Relaxed structures from a DFT study of C substituting for Si at the coincidence interface of Si-terminated CoSi2(111) with Ta-terminated WC-type TaN(0001)

They can include metastable forms and reference structures, such as a clean host or a free molecule. Learned potentials proposed many of the starting structures, and made any amorphous part.

A periodic cell (CCo35N36Si69Ta48), relaxed in r2SCAN with the first 45 atoms held:
189
Lattice="9.3964 3.255 0 -7.5171 6.51 0 -0.1639 0.9145 26.5371" pbc="T T T"
Si 1.687 0.742 0.128
Si -0.131 4.011 0.103
Si 3.576 4.045 0.129
Si 7.318 3.988 0.099
Si -3.946 4.058 0.101
Si -2.024 7.272 0.135
Si 1.707 7.274 0.096
N 1.868 2.199 21.622
N -0.972 2.737 21.575
N 6.531 3.838 21.599
N 3.727 4.382 21.619
N 0.939 4.903 21.608
N -1.88 5.462 21.583
N -4.708 6.033 21.604
N 5.61 6.568 21.572
N -2.832 8.194 21.626
N 2.803 7.103 21.67
N -0.011 7.632 21.677
N 1.852 9.805 21.669
Ta 0.573 3.221 23.025
Ta 5.259 4.99 23.018
Ta -3.072 6.56 23.031
Ta -2.212 3.837 23.082
Ta 8.086 4.396 23.073
Ta 2.438 5.461 23.113
Ta -0.325 5.97 23.085
Ta -5.94 7.055 23.11
Ta 4.397 7.661 23.074
Ta -1.253 8.77 23.114
Ta 3.425 2.756 23.169
Ta 1.547 8.18 23.328
Si 5.187 3.729 25.204
Si 1.699 3.808 25.207
Si 3.328 7.011 25.234
Si -0.369 7.232 25.238
Si -4.138 7.261 25.209
Si 1.672 10.322 25.232
Si -2.219 3.852 25.54
Co -0.35 2.758 25.626
Co -2.204 6.015 25.647
Co 5.301 6.028 25.629
Co -5.937 5.936 25.697
Co 1.456 6.027 25.702
Co -0.284 9.345 25.703
Co 3.421 2.764 26.134
Si -0.189 1.833 1.586
Si -5.823 5.09 1.596
Si -2.052 5.098 1.592
Si 1.69 5.099 1.599
Si 5.45 5.107 1.586
Si -0.176 8.359 1.6
Si 3.571 1.835 1.8
Co 1.655 0.732 2.397
Co -3.938 4.013 2.359
Co -0.185 4.002 2.364
Co 3.576 4.047 2.395
Co 7.326 4.019 2.36
Co -2.029 7.246 2.404
Co 1.692 7.264 2.368
Si -2.067 2.928 3.177
Si 1.686 2.923 3.187
Si 5.459 2.929 3.187
Si -3.946 6.17 3.19
Si -0.165 6.158 3.194
Si 3.575 6.205 3.179
Si 1.662 9.422 3.196
Si -3.961 4.002 4.69
Si -0.195 3.999 4.697
Si 3.567 3.999 4.713
Si 7.315 4.011 4.691
Si -5.849 7.246 4.713
Si -2.076 7.249 4.723
Si 1.672 7.255 4.701
Co -2.083 2.929 5.483
Co 1.688 2.908 5.484
Co 5.451 2.912 5.488
Co -3.965 6.166 5.489
Co -0.201 6.163 5.503
Co 3.553 6.17 5.474
Co 1.657 9.421 5.497
Si -0.207 1.835 6.238
Si 3.547 8.334 6.249
Si 3.567 1.826 6.262
Si -2.085 5.087 6.288
Si 1.678 5.078 6.264
Si 5.435 5.089 6.254
Si -0.206 8.328 6.295
Si -2.121 2.941 7.791
Si 1.673 2.908 7.781
Si 5.455 2.915 7.785
Si -0.219 6.149 7.805
Si 3.531 6.134 7.775
Si -3.967 6.157 7.786
Si 1.644 9.402 7.798
Co -0.252 1.849 8.553
Co 3.6 1.834 8.587
Co -2.105 5.096 8.636
Co 1.658 5.061 8.585
Co 5.41 5.083 8.573
Co -0.223 8.306 8.642
Co 3.537 8.282 8.566
Si -5.856 7.245 9.138
Si 7.291 3.984 9.336
Si -3.959 3.998 9.389
Si -0.236 4.014 9.407
Si 3.524 4 9.373
Si -2.073 7.235 9.444
Si 1.642 7.21 9.393
Si 3.556 1.791 10.838
Si -0.228 1.855 10.801
Si 5.4 5.081 10.824
Si 3.507 8.269 10.815
Si 1.598 5.054 10.862
Si -0.235 8.285 10.944
Si -2.045 5.12 10.956
Co -5.866 7.221 11.339
Co 7.234 3.928 11.721
Co -3.923 3.935 11.812
Co 3.489 4.045 11.8
Co 1.569 7.194 11.807
Co -0.214 4.013 11.853
Co -2.056 7.212 12.04
Si 5.291 2.946 12.149
Si 1.685 2.747 12.247
Si -2.05 2.763 12.188
Si 3.563 6.227 12.199
Si 1.753 9.527 12.22
Si -4.169 6.143 12.257
C -0.108 7.415 12.819
Ta 5.322 4.953 14.13
Ta 3.451 2.78 14.298
Ta 8.126 4.386 14.316
Ta 2.459 5.439 14.334
Ta -0.342 5.972 14.292
Ta -5.948 7.117 14.263
Ta 4.396 7.665 14.326
Ta 1.543 8.127 14.35
Ta -1.196 8.71 14.326
Ta 0.557 3.309 14.411
Ta -2.201 3.901 14.372
Ta -3.09 6.597 14.458
N 3.755 4.383 15.744
N 1.88 2.22 15.792
N -0.979 2.755 15.83
N 6.571 3.863 15.758
N 0.922 4.918 15.846
N -4.711 6.022 15.804
N 5.608 6.564 15.769
N 2.81 7.081 15.804
N -0.003 7.623 15.816
N -2.809 8.208 15.837
N 1.87 9.807 15.78
N -1.88 5.486 15.868
Ta 3.439 2.76 17.247
Ta 8.129 4.384 17.245
Ta 5.31 4.93 17.208
Ta -5.966 7.099 17.244
Ta 4.364 7.64 17.249
Ta 0.614 3.296 17.268
Ta -2.211 3.843 17.261
Ta 2.496 5.47 17.251
Ta -0.32 6.012 17.272
Ta -3.145 6.564 17.28
Ta 1.557 8.183 17.266
Ta -1.26 8.733 17.255
N 1.871 2.209 18.709
N -0.96 2.749 18.709
N 6.559 3.844 18.694
N 3.744 4.385 18.699
N 0.931 4.928 18.715
N -1.888 5.469 18.718
N -4.719 6.014 18.709
N 5.615 6.553 18.693
N 2.802 7.099 18.724
N -0.007 7.644 18.727
N -2.83 8.194 18.718
N 1.864 9.806 18.718
Ta 5.302 4.925 20.142
Ta 3.429 2.758 20.179
Ta 0.614 3.293 20.158
Ta -2.211 3.84 20.153
Ta 8.121 4.374 20.165
Ta 2.492 5.471 20.18
Ta -0.319 6.012 20.179
Ta -3.147 6.559 20.163
Ta -5.971 7.095 20.178
Ta 4.363 7.646 20.167
Ta 1.55 8.181 20.224
Ta -1.267 8.723 20.181

A periodic cell (CCo35N36Si69Ta48), relaxed in r2SCAN with the first 45 atoms held:
189
Lattice="9.3964 3.255 0 -7.5171 6.51 0 -0.1639 0.9145 26.5371" pbc="T T T"
Si 1.687 0.742 0.128
Si -0.131 4.011 0.103
Si 3.576 4.045 0.129
Si 7.318 3.988 0.099
Si -3.946 4.058 0.101
Si -2.024 7.272 0.135
Si 1.707 7.274 0.096
N 1.868 2.199 21.622
N -0.972 2.737 21.575
N 6.531 3.838 21.599
N 3.727 4.382 21.619
N 0.939 4.903 21.608
N -1.88 5.462 21.583
N -4.708 6.033 21.604
N 5.61 6.568 21.572
N -2.832 8.194 21.626
N 2.803 7.103 21.67
N -0.011 7.632 21.677
N 1.852 9.805 21.669
Ta 0.573 3.221 23.025
Ta 5.259 4.99 23.018
Ta -3.072 6.56 23.031
Ta -2.212 3.837 23.082
Ta 8.086 4.396 23.073
Ta 2.438 5.461 23.113
Ta -0.325 5.97 23.085
Ta -5.94 7.055 23.11
Ta 4.397 7.661 23.074
Ta -1.253 8.77 23.114
Ta 3.425 2.756 23.169
Ta 1.547 8.18 23.328
Si 5.187 3.729 25.204
Si 1.699 3.808 25.207
Si 3.328 7.011 25.234
Si -0.369 7.232 25.238
Si -4.138 7.261 25.209
Si 1.672 10.322 25.232
Si -2.219 3.852 25.54
Co -0.35 2.758 25.626
Co -2.204 6.015 25.647
Co 5.301 6.028 25.629
Co -5.937 5.936 25.697
Co 1.456 6.027 25.702
Co -0.284 9.345 25.703
Co 3.421 2.764 26.134
Si -0.219 1.847 1.575
Si -2.086 5.111 1.583
Si 1.658 5.112 1.59
Si 5.417 5.12 1.575
Si -0.208 8.372 1.591
Si 3.542 8.357 1.586
Si 3.526 1.855 1.792
Co -3.976 4.025 2.347
Co -0.225 4.019 2.349
Co 7.29 4.035 2.345
Co 1.617 0.748 2.383
Co 3.536 4.064 2.384
Co -2.071 7.263 2.386
Co 1.656 7.28 2.354
Si 5.416 2.949 3.15
Si -2.111 2.944 3.152
Si 1.637 2.943 3.162
Si -3.991 6.185 3.161
Si -0.208 6.178 3.166
Si 3.528 6.222 3.163
Si 1.62 9.44 3.166
Si 1.585 0.771 4.687
Si -4.048 4.033 4.667
Si -0.284 4.036 4.671
Si 3.469 4.034 4.691
Si 7.237 4.049 4.667
Si -2.157 7.281 4.694
Si 1.596 7.287 4.677
Co 5.361 2.953 5.433
Co -4.054 6.196 5.448
Co 1.579 2.943 5.453
Co -2.173 2.971 5.452
Co -0.28 6.198 5.466
Co 3.464 6.201 5.454
Co 1.578 9.457 5.455
Si -0.312 1.865 6.22
Si 3.47 1.864 6.177
Si -2.174 5.135 6.241
Si 1.585 5.112 6.242
Si 5.343 5.122 6.214
Si -0.299 8.372 6.231
Si 3.455 8.369 6.214
Si -2.246 3.012 7.736
Si 1.496 2.952 7.732
Si 5.307 2.97 7.718
Si -4.11 6.208 7.731
Si 3.41 6.186 7.744
Si 1.522 9.457 7.74
Si -0.312 6.206 7.758
Co 3.405 1.9 8.465
Co 5.298 5.135 8.53
Co 3.398 8.339 8.537
Co -0.431 1.888 8.553
Co 1.548 5.092 8.579
Co -2.226 5.183 8.583
Co -0.351 8.38 8.55
Si -6.007 7.29 9.107
Si -4.115 4.045 9.295
Si 3.429 4.045 9.323
Si 7.119 4.025 9.326
Si -0.346 4.059 9.327
Si 1.514 7.253 9.318
Si -2.261 7.371 9.332
Si 3.244 1.874 10.667
Si -0.39 1.928 10.778
Si -2.24 5.04 10.773
Si 5.267 5.15 10.769
Si 3.338 8.313 10.792
Si -0.353 8.385 10.767
Si 1.541 5.033 10.862
Co -6.123 7.262 11.333
Co -4.016 4.054 11.724
Co 1.402 7.145 11.687
Co 3.582 3.942 11.832
Co -0.388 4.127 11.869
Co -2.47 8.082 11.947
Co 6.762 3.775 11.982
Si -2.211 2.691 12.194
Si 1.593 2.822 12.244
Si -4.317 6.305 12.205
Si 3.455 6.283 12.208
Si -0.879 6.495 12.156
Si 1.493 9.467 12.232
C 5.098 3.232 12.784
Ta 5.341 4.951 14.201
Ta 3.451 2.747 14.283
Ta 8.126 4.369 14.339
Ta -5.968 7.109 14.253
Ta 4.428 7.673 14.332
Ta -1.183 8.686 14.318
Ta -2.167 3.903 14.378
Ta 2.499 5.432 14.373
Ta -0.237 5.966 14.443
Ta -3.049 6.581 14.371
Ta 1.601 8.117 14.398
Ta 0.576 3.321 14.46
N 1.89 2.206 15.802
N 6.571 3.838 15.764
N 3.779 4.361 15.774
N -4.681 6.03 15.788
N 5.639 6.564 15.791
N 2.848 7.071 15.832
N -2.787 8.194 15.808
N 1.881 9.801 15.796
N -0.96 2.75 15.857
N 0.966 4.898 15.907
N -1.849 5.482 15.873
N 0.027 7.631 15.869
Ta 3.456 2.749 17.246
Ta 5.326 4.923 17.224
Ta -5.946 7.093 17.245
Ta 0.632 3.283 17.294
Ta -2.195 3.839 17.272
Ta 8.143 4.377 17.259
Ta 2.522 5.462 17.281
Ta -0.301 6.011 17.307
Ta -3.127 6.559 17.265
Ta 4.39 7.64 17.255
Ta 1.577 8.179 17.289
Ta -1.245 8.723 17.262
N 1.886 2.201 18.718
N -0.95 2.743 18.72
N 6.569 3.838 18.704
N 3.759 4.376 18.709
N 0.946 4.921 18.735
N -1.88 5.468 18.725
N -4.704 6.013 18.709
N 5.628 6.552 18.701
N 2.817 7.096 18.736
N 0.004 7.643 18.744
N -2.819 8.186 18.717
N 1.876 9.803 18.728
Ta 5.309 4.923 20.148
Ta 3.437 2.754 20.181
Ta 0.621 3.289 20.167
Ta -2.205 3.838 20.158
Ta 8.127 4.371 20.172
Ta 2.5 5.469 20.189
Ta -0.313 6.009 20.19
Ta -3.141 6.558 20.162
Ta -5.964 7.093 20.181
Ta 4.371 7.646 20.171
Ta 1.557 8.18 20.233
Ta -1.262 8.721 20.186

A periodic cell (CCo35N36Si69Ta48), relaxed in r2SCAN with the first 45 atoms held:
189
Lattice="9.3964 3.255 0 -7.5171 6.51 0 -0.1639 0.9145 26.5371" pbc="T T T"
Si 1.687 0.742 0.128
Si -0.131 4.011 0.103
Si 3.576 4.045 0.129
Si 7.318 3.988 0.099
Si -3.946 4.058 0.101
Si -2.024 7.272 0.135
Si 1.707 7.274 0.096
N 1.868 2.199 21.622
N -0.972 2.737 21.575
N 6.531 3.838 21.599
N 3.727 4.382 21.619
N 0.939 4.903 21.608
N -1.88 5.462 21.583
N -4.708 6.033 21.604
N 5.61 6.568 21.572
N -2.832 8.194 21.626
N 2.803 7.103 21.67
N -0.011 7.632 21.677
N 1.852 9.805 21.669
Ta 0.573 3.221 23.025
Ta 5.259 4.99 23.018
Ta -3.072 6.56 23.031
Ta -2.212 3.837 23.082
Ta 8.086 4.396 23.073
Ta 2.438 5.461 23.113
Ta -0.325 5.97 23.085
Ta -5.94 7.055 23.11
Ta 4.397 7.661 23.074
Ta -1.253 8.77 23.114
Ta 3.425 2.756 23.169
Ta 1.547 8.18 23.328
Si 5.187 3.729 25.204
Si 1.699 3.808 25.207
Si 3.328 7.011 25.234
Si -0.369 7.232 25.238
Si -4.138 7.261 25.209
Si 1.672 10.322 25.232
Si -2.219 3.852 25.54
Co -0.35 2.758 25.626
Co -2.204 6.015 25.647
Co 5.301 6.028 25.629
Co -5.937 5.936 25.697
Co 1.456 6.027 25.702
Co -0.284 9.345 25.703
Co 3.421 2.764 26.134
Si -0.167 1.835 1.575
Si -5.8 5.092 1.587
Si -2.028 5.1 1.582
Si 1.711 5.101 1.59
Si 5.471 5.11 1.575
Si -0.154 8.359 1.59
Si 3.604 1.84 1.794
Co -3.911 4.017 2.347
Co -0.158 4.003 2.35
Co 7.351 4.022 2.345
Co 1.686 0.737 2.381
Co 3.602 4.05 2.386
Co -1.998 7.247 2.392
Co 1.719 7.266 2.354
Si -2.036 2.93 3.154
Si 1.716 2.926 3.166
Si 5.492 2.932 3.166
Si -3.912 6.174 3.165
Si -0.132 6.159 3.173
Si 3.606 6.209 3.151
Si 1.694 9.427 3.161
Si -3.903 4.011 4.668
Si -0.144 3.998 4.672
Si 3.625 3.997 4.696
Si 7.371 4.015 4.665
Si -5.788 7.259 4.688
Si -2.012 7.251 4.7
Si 1.725 7.257 4.678
Co 3.613 6.171 5.438
Co 1.721 9.433 5.448
Co -2.026 2.928 5.45
Co 1.741 2.916 5.457
Co 5.519 2.908 5.459
Co -3.899 6.183 5.457
Co -0.141 6.155 5.474
Si -0.146 1.839 6.214
Si 3.628 1.84 6.231
Si -2.025 5.086 6.249
Si 1.745 5.082 6.237
Si 5.499 5.086 6.213
Si -0.128 8.323 6.248
Si 3.612 8.343 6.178
Si -2.029 2.929 7.745
Si 1.75 2.921 7.744
Si 5.563 2.897 7.738
Si 3.633 6.143 7.725
Si -3.873 6.199 7.739
Si 1.749 9.431 7.733
Si -0.148 6.13 7.763
Co -0.16 1.856 8.54
Co 5.511 5.06 8.527
Co 3.655 8.321 8.468
Co 3.682 1.88 8.558
Co -2.044 5.075 8.594
Co 1.75 5.071 8.562
Co -0.081 8.289 8.584
Si -5.76 7.264 9.122
Si -3.894 3.962 9.329
Si -0.159 4.022 9.346
Si 3.64 4.026 9.336
Si 7.395 3.984 9.283
Si -2.01 7.227 9.338
Si 1.83 7.222 9.316
Si 3.695 8.412 10.675
Si 3.659 1.813 10.792
Si -0.148 1.88 10.793
Si 1.747 5.048 10.783
Si 5.535 5.039 10.765
Si -0.234 8.336 10.769
Si -2.107 5.072 10.883
Co -5.757 7.316 11.35
Co 7.362 3.854 11.69
Co -0.2 4.16 11.756
Co 5.337 7.078 11.817
Co 3.607 4.336 11.949
Co -1.979 7.188 11.881
Co 2.584 6.967 11.98
Si -1.958 2.749 12.207
Si 1.755 2.887 12.227
Si 5.318 2.955 12.181
Si -4.08 6.109 12.248
Si 0.382 6.505 12.18
Si 1.905 9.45 12.214
C 3.994 6.044 12.765
Ta 5.318 4.924 14.2
Ta 3.428 2.793 14.321
Ta 8.131 4.361 14.327
Ta 2.434 5.442 14.298
Ta -5.952 7.133 14.262
Ta 4.362 7.676 14.283
Ta 0.531 3.321 14.404
Ta -2.232 3.899 14.39
Ta -0.406 5.979 14.43
Ta 1.542 8.12 14.371
Ta -1.225 8.691 14.369
Ta -3.099 6.601 14.47
N 1.86 2.231 15.793
N -0.997 2.752 15.835
N 6.563 3.845 15.786
N 3.741 4.399 15.755
N -4.728 6.024 15.809
N 5.588 6.561 15.776
N 2.798 7.075 15.802
N 1.865 9.8 15.79
N 0.906 4.923 15.86
N -1.926 5.476 15.91
N -0.016 7.62 15.866
N -2.825 8.214 15.856
Ta 5.299 4.931 17.222
Ta -5.977 7.098 17.247
Ta 4.352 7.64 17.245
Ta 3.424 2.764 17.256
Ta 0.602 3.295 17.273
Ta -2.227 3.836 17.275
Ta 8.12 4.381 17.254
Ta 2.484 5.469 17.256
Ta -0.334 6.01 17.304
Ta -3.165 6.564 17.297
Ta 1.548 8.181 17.277
Ta -1.271 8.732 17.278
N 1.862 2.209 18.714
N -0.967 2.748 18.715
N 6.552 3.845 18.704
N 3.735 4.386 18.705
N 0.925 4.926 18.724
N -1.901 5.467 18.731
N -4.731 6.013 18.714
N 5.604 6.554 18.701
N 2.795 7.098 18.727
N -0.014 7.644 18.743
N -2.841 8.194 18.728
N 1.857 9.805 18.726
Ta 5.297 4.925 20.147
Ta 3.424 2.758 20.183
Ta 0.609 3.293 20.162
Ta -2.216 3.839 20.159
Ta 8.117 4.374 20.17
Ta 2.488 5.471 20.183
Ta -0.323 6.011 20.189
Ta -3.153 6.559 20.169
Ta -5.976 7.095 20.181
Ta 4.358 7.646 20.169
Ta 1.547 8.181 20.23
Ta -1.272 8.723 20.189

A periodic cell (CCo35N36Si69Ta48), relaxed in r2SCAN with the first 45 atoms held:
189
Lattice="9.3964 3.255 0 -7.5171 6.51 0 -0.1639 0.9145 26.5371" pbc="T T T"
Si 1.687 0.742 0.128
Si -0.131 4.011 0.103
Si 3.576 4.045 0.129
Si 7.318 3.988 0.099
Si -3.946 4.058 0.101
Si -2.024 7.272 0.135
Si 1.707 7.274 0.096
N 1.868 2.199 21.622
N -0.972 2.737 21.575
N 6.531 3.838 21.599
N 3.727 4.382 21.619
N 0.939 4.903 21.608
N -1.88 5.462 21.583
N -4.708 6.033 21.604
N 5.61 6.568 21.572
N -2.832 8.194 21.626
N 2.803 7.103 21.67
N -0.011 7.632 21.677
N 1.852 9.805 21.669
Ta 0.573 3.221 23.025
Ta 5.259 4.99 23.018
Ta -3.072 6.56 23.031
Ta -2.212 3.837 23.082
Ta 8.086 4.396 23.073
Ta 2.438 5.461 23.113
Ta -0.325 5.97 23.085
Ta -5.94 7.055 23.11
Ta 4.397 7.661 23.074
Ta -1.253 8.77 23.114
Ta 3.425 2.756 23.169
Ta 1.547 8.18 23.328
Si 5.187 3.729 25.204
Si 1.699 3.808 25.207
Si 3.328 7.011 25.234
Si -0.369 7.232 25.238
Si -4.138 7.261 25.209
Si 1.672 10.322 25.232
Si -2.219 3.852 25.54
Co -0.35 2.758 25.626
Co -2.204 6.015 25.647
Co 5.301 6.028 25.629
Co -5.937 5.936 25.697
Co 1.456 6.027 25.702
Co -0.284 9.345 25.703
Co 3.421 2.764 26.134
Si -0.169 1.889 1.587
Si -5.8 5.139 1.593
Si -2.03 5.154 1.59
Si 1.704 5.156 1.598
Si 5.465 5.158 1.581
Si -0.156 8.417 1.597
Si 3.6 1.91 1.798
Co 1.687 0.796 2.384
Co -3.908 4.071 2.357
Co -0.167 4.071 2.368
Co 3.592 4.111 2.395
Co 7.346 4.089 2.359
Co -2.003 7.317 2.397
Co 1.717 7.334 2.365
Si -2.038 3.004 3.2
Si 1.706 2.997 3.181
Si 5.487 3.012 3.188
Si -3.911 6.243 3.161
Si -0.138 6.242 3.197
Si 3.602 6.276 3.161
Si 1.689 9.506 3.192
Si 1.713 0.873 4.694
Si -3.899 4.118 4.686
Si -0.161 4.149 4.697
Si 3.601 4.115 4.707
Si 7.362 4.152 4.686
Si -2.021 7.399 4.707
Si 1.71 7.4 4.69
Co -3.897 6.308 5.448
Co 3.595 6.291 5.442
Co 1.7 3.039 5.476
Co -2.016 3.062 5.531
Co 5.511 3.066 5.496
Co -0.157 6.333 5.514
Co 1.7 9.588 5.498
Si -5.787 5.218 6.139
Si 3.614 1.983 6.206
Si 1.72 5.219 6.237
Si -0.162 1.989 6.332
Si -2.022 5.239 6.286
Si 5.489 5.244 6.265
Si -0.152 8.508 6.325
Si 3.61 6.308 7.725
Si -3.823 6.394 7.732
Si -2.011 3.131 7.839
Si 1.71 3.105 7.763
Si 5.545 3.151 7.8
Si -0.177 6.392 7.809
Si 1.722 9.643 7.779
Co -5.715 5.257 8.394
Co 3.662 2.095 8.495
Co 1.685 5.236 8.554
Co -2.017 5.321 8.642
Co 5.478 5.322 8.601
Co -0.113 8.596 8.745
Co -0.142 2.031 8.781
Si -5.694 7.419 9.041
Si 1.815 7.416 9.058
Si -3.898 4.256 9.392
Si 3.582 4.27 9.364
Si -2.067 7.494 9.414
Si -0.205 4.25 9.466
Si 7.3 4.31 9.465
Si 3.558 8.613 10.647
Si 3.48 2.165 10.739
Si 1.571 5.415 10.842
Si 5.361 5.484 10.889
Si -2.125 5.367 10.975
Si -0.42 8.812 10.968
Si -0.422 2.266 11.051
Co 1.483 1.094 11.197
Co 1.532 7.71 11.204
Co -4.027 4.349 11.833
Co 3.455 4.442 11.801
Co -2.295 7.639 11.823
Co -0.279 4.365 12.026
Co 7.171 4.449 11.961
Si 1.707 3.138 12.173
Si 5.24 3.294 12.22
Si -4.352 6.589 12.184
Si -0.191 6.733 12.195
Si 3.298 6.685 12.218
Si 1.7 9.718 12.194
C -1.115 2.726 12.893
Ta 3.435 2.729 14.258
Ta -2.242 3.835 14.291
Ta 5.29 4.924 14.262
Ta 2.468 5.378 14.328
Ta -5.981 7.089 14.295
Ta 1.549 8.071 14.269
Ta -1.231 8.644 14.302
Ta 0.553 3.244 14.421
Ta 8.125 4.355 14.364
Ta -3.124 6.502 14.36
Ta 4.378 7.645 14.356
Ta -0.352 5.888 14.479
N 1.874 2.183 15.798
N -0.993 2.713 15.831
N 6.536 3.81 15.78
N 3.737 4.344 15.765
N -4.726 6.005 15.8
N 5.597 6.531 15.806
N 2.792 7.042 15.789
N -0.009 7.595 15.818
N -2.816 8.151 15.787
N 1.862 9.757 15.787
N 0.923 4.87 15.881
N -1.917 5.419 15.869
Ta 3.43 2.727 17.237
Ta 5.299 4.897 17.229
Ta -5.974 7.067 17.249
Ta -1.272 8.698 17.248
Ta 0.605 3.262 17.279
Ta -2.229 3.809 17.26
Ta 8.117 4.346 17.256
Ta 2.486 5.438 17.262
Ta -0.333 5.982 17.294
Ta -3.158 6.531 17.261
Ta 4.355 7.613 17.253
Ta 1.546 8.151 17.257
N 1.867 2.187 18.712
N -0.968 2.727 18.712
N 6.55 3.817 18.703
N 3.737 4.36 18.705
N 0.925 4.905 18.726
N -1.902 5.449 18.718
N -4.724 5.996 18.709
N 5.608 6.534 18.702
N 2.793 7.08 18.724
N -0.015 7.624 18.73
N -2.838 8.169 18.708
N 1.857 9.78 18.72
Ta 5.298 4.913 20.147
Ta 3.426 2.745 20.177
Ta 0.61 3.281 20.162
Ta -2.215 3.829 20.154
Ta 8.117 4.362 20.168
Ta 2.488 5.46 20.182
Ta -0.324 6 20.183
Ta -3.151 6.548 20.159
Ta -5.975 7.084 20.179
Ta 4.358 7.636 20.168
Ta 1.546 8.17 20.224
Ta -1.272 8.71 20.18

A periodic cell (CCo35N36Si69Ta48), relaxed in r2SCAN with the first 45 atoms held:
189
Lattice="9.3964 3.255 0 -7.5171 6.51 0 -0.1639 0.9145 26.5371" pbc="T T T"
Si 1.687 0.742 0.128
Si -0.131 4.011 0.103
Si 3.576 4.045 0.129
Si 7.318 3.988 0.099
Si -3.946 4.058 0.101
Si -2.024 7.272 0.135
Si 1.707 7.274 0.096
N 1.868 2.199 21.622
N -0.972 2.737 21.575
N 6.531 3.838 21.599
N 3.727 4.382 21.619
N 0.939 4.903 21.608
N -1.88 5.462 21.583
N -4.708 6.033 21.604
N 5.61 6.568 21.572
N -2.832 8.194 21.626
N 2.803 7.103 21.67
N -0.011 7.632 21.677
N 1.852 9.805 21.669
Ta 0.573 3.221 23.025
Ta 5.259 4.99 23.018
Ta -3.072 6.56 23.031
Ta -2.212 3.837 23.082
Ta 8.086 4.396 23.073
Ta 2.438 5.461 23.113
Ta -0.325 5.97 23.085
Ta -5.94 7.055 23.11
Ta 4.397 7.661 23.074
Ta -1.253 8.77 23.114
Ta 3.425 2.756 23.169
Ta 1.547 8.18 23.328
Si 5.187 3.729 25.204
Si 1.699 3.808 25.207
Si 3.328 7.011 25.234
Si -0.369 7.232 25.238
Si -4.138 7.261 25.209
Si 1.672 10.322 25.232
Si -2.219 3.852 25.54
Co -0.35 2.758 25.626
Co -2.204 6.015 25.647
Co 5.301 6.028 25.629
Co -5.937 5.936 25.697
Co 1.456 6.027 25.702
Co -0.284 9.345 25.703
Co 3.421 2.764 26.134
Si -0.104 1.88 1.588
Si -5.736 5.139 1.6
Si -1.964 5.143 1.592
Si 1.769 5.153 1.596
Si 5.533 5.156 1.587
Si -0.096 8.408 1.596
Si 3.691 1.912 1.801
Co 1.772 0.799 2.388
Co -3.836 4.071 2.364
Co -0.085 4.054 2.361
Co 3.668 4.119 2.4
Co 7.426 4.074 2.358
Co -1.926 7.301 2.403
Co 1.789 7.328 2.365
Si -1.951 2.991 3.187
Si 1.803 2.992 3.19
Si 5.571 3 3.178
Si -3.825 6.24 3.191
Si -0.05 6.222 3.179
Si 3.685 6.28 3.184
Si 1.785 9.496 3.188
Si 1.888 0.859 4.712
Si -3.745 4.122 4.697
Si 0.005 4.108 4.688
Si 3.751 4.137 4.715
Si 7.526 4.127 4.686
Si -1.869 7.376 4.717
Si 1.874 7.38 4.694
Co -1.852 3.042 5.497
Co 1.889 3.029 5.495
Co 5.647 3.057 5.467
Co -3.734 6.296 5.497
Co 0.017 6.275 5.475
Co 3.767 6.325 5.481
Co 1.897 9.558 5.491
Si 5.654 5.234 6.24
Si 0.016 8.463 6.213
Si 0.031 1.963 6.295
Si 3.788 1.965 6.263
Si -5.602 5.236 6.281
Si -1.844 5.218 6.29
Si 1.91 5.213 6.252
Si -1.767 3.116 7.795
Si 1.985 3.081 7.796
Si 5.723 3.101 7.753
Si 0.097 6.305 7.776
Si -3.63 6.366 7.797
Si 3.838 6.385 7.777
Si 2.007 9.598 7.791
Co 0.108 8.476 8.511
Co 3.897 2.031 8.58
Co -5.49 5.294 8.625
Co -1.763 5.267 8.641
Co 2.001 5.253 8.564
Co 5.709 5.328 8.556
Co 0.126 2.015 8.674
Si 7.57 4.153 9.087
Si 2.018 7.444 9.294
Si -3.619 4.238 9.424
Si 0.125 4.231 9.412
Si 3.9 4.191 9.361
Si -1.742 7.437 9.404
Si -5.442 7.455 9.395
Si 4.045 2.075 10.849
Si 2.104 5.338 10.814
Si 5.881 5.375 10.813
Si 0.194 8.589 10.76
Si 0.376 2.138 10.901
Si -5.342 5.368 10.939
Si -1.725 5.378 10.965
Co 7.832 4.297 11.268
Co 2.202 7.528 11.642
Co 4.008 4.232 11.791
Co 0.277 4.366 11.833
Co -5.245 7.477 11.8
Co -1.658 7.548 11.839
Co -3.51 4.322 12.037
Si 4.015 6.351 12.137
Si -1.53 3.027 12.238
Si 2.095 3.2 12.227
Si 6.036 3.313 12.229
Si 0.351 6.603 12.186
Si 2.015 9.719 12.21
C -4.594 5.95 12.841
Ta 2.396 5.417 14.162
Ta 3.414 2.706 14.324
Ta 0.505 3.266 14.342
Ta 8.036 4.337 14.26
Ta 5.222 4.896 14.276
Ta -3.177 6.514 14.28
Ta -5.986 7.068 14.331
Ta 4.284 7.65 14.333
Ta 1.484 8.119 14.329
Ta -2.323 3.841 14.446
Ta -0.44 5.954 14.406
Ta -1.3 8.627 14.418
N 3.691 4.36 15.741
N 1.825 2.192 15.794
N -1.021 2.716 15.804
N 6.5 3.817 15.787
N 0.875 4.874 15.789
N -4.761 5.993 15.804
N 5.542 6.533 15.83
N 2.731 7.052 15.776
N -0.049 7.59 15.849
N -2.872 8.149 15.839
N 1.808 9.776 15.777
N -1.967 5.445 15.873
Ta 3.389 2.734 17.245
Ta 0.574 3.268 17.249
Ta 8.085 4.355 17.24
Ta 5.262 4.906 17.237
Ta 2.448 5.442 17.223
Ta -2.256 3.813 17.275
Ta -0.366 5.984 17.279
Ta -3.19 6.537 17.265
Ta -6.012 7.075 17.251
Ta 4.316 7.616 17.254
Ta 1.51 8.155 17.265
Ta -1.307 8.701 17.276
N 1.838 2.194 18.709
N -0.986 2.73 18.705
N 6.531 3.825 18.704
N 3.706 4.367 18.699
N 0.904 4.907 18.704
N -1.921 5.454 18.719
N -4.75 5.997 18.708
N 5.582 6.538 18.707
N 2.768 7.078 18.716
N -0.036 7.622 18.735
N -2.866 8.171 18.718
N 1.831 9.786 18.719
Ta 5.284 4.915 20.148
Ta 3.412 2.748 20.179
Ta 0.598 3.284 20.154
Ta -2.226 3.83 20.156
Ta 8.105 4.365 20.166
Ta 2.475 5.461 20.173
Ta -0.334 6.001 20.179
Ta -3.164 6.549 20.161
Ta -5.988 7.086 20.179
Ta 4.344 7.637 20.169
Ta 1.534 8.171 20.224
Ta -1.284 8.713 20.185
